Computed properties of KCaHf2O6 (Cmmm)

This crystal was derived from KCaNb2O6 (Cmmm; itself a constructed crystal) by replacing Nb by Hf.

Method
Structure relaxed by r2SCAN in the program VASP. Also run on that structure: all-electron PBEsol (FLEUR). Relaxed separately: the machine-learned potential SevenNet-0 and GAM (VASP).

Computing times, on virtual CPUs of a shared Intel Xeon server
Method | k-points | One run
r2SCAN (VASP) | 6×6×8 | not given
GAM (VASP) | 6×6×8 | not given
PBEsol (FLEUR) | 6×6×8 | 8 min on 8 CPUs
SevenNet-0 | n/a | under 1 s on 1 CPU
One run is the wall time to compute the 10-atom cell from scratch, at fixed geometry with those k-points, plus any analysis of its bands, orbitals and charges, which differs between methods.

A machine-learned potential finds that this structure, once disturbed, distorts and gains at least 18 meV per atom. GAM is a nonseparable gradient functional of the Minnesota family, made for molecules, including those with transition metals. The density of states is a broadened average over interpolated bands, and can be 20% or more from the value at the Fermi level itself.

Properties
Formation energy (eV/atom): r2SCAN gives −3.209, SevenNet-0 gives −2.943
Volume per atom (Å³): r2SCAN gives 13.60, SevenNet-0 gives 13.89, GAM gives 14.03
Bulk modulus (GPa): SevenNet-0 gives 130
Density of states at E_F (states/eV per atom): r2SCAN gives 0.66, GAM gives 0.68, PBEsol gives 0.76

It has no band gap in r2SCAN, and the states at the Fermi level are mainly O p.

Stability
At 0 K, SevenNet-0 finds it unstable, with imaginary vibration at the zone centre (down to 125i cm⁻¹).

Structure
data_KCaHf2O6
_symmetry_space_group_name_H-M 'Cmmm'
_symmetry_Int_Tables_number 65
_cell_length_a 8.135
_cell_length_b 8.159
_cell_length_c 4.097
_cell_angle_alpha 90
_cell_angle_beta 90
_cell_angle_gamma 90
loop_
_atom_site_label
_atom_site_fract_x
_atom_site_fract_y
_atom_site_fract_z
O1 0.25 0.25 0
O2 0.2993 0 0.5
O3 0 0.2225 0.5
K1 0 0 0
Ca1 0 0.5 0
Hf1 0.25 0.25 0.5